Relaxed crystal structures

Hf2MoAl3 (Cmcm), relaxed in r2SCAN:
{"group": "Cmcm", "cell": {"a": 5.277, "b": 9.237, "c": 8.582}, "sites": [["Hf", "8f", 0, 0.3287, 0.0649], ["Al", "4a", 0, 0, 0], ["Mo", "4c", 0, 0.832, 0.25], ["Al", "8g", 0.2585, 0.085, 0.25]]}

Hf9Mo4Co (P63/mmc), relaxed in r2SCAN:
{"group": "P6_3/mmc", "cell": {"a": 8.665, "c": 8.383}, "sites": [["Hf", "6h", 0.5421, 0.0842, 0.25], ["Hf", "12k", 0.202, 0.404, 0.0592], ["Mo", "2a", 0, 0, 0], ["Mo", "6h", 0.8888, 0.7776, 0.25], ["Co", "2c", "1/3", "2/3", 0.25]]}
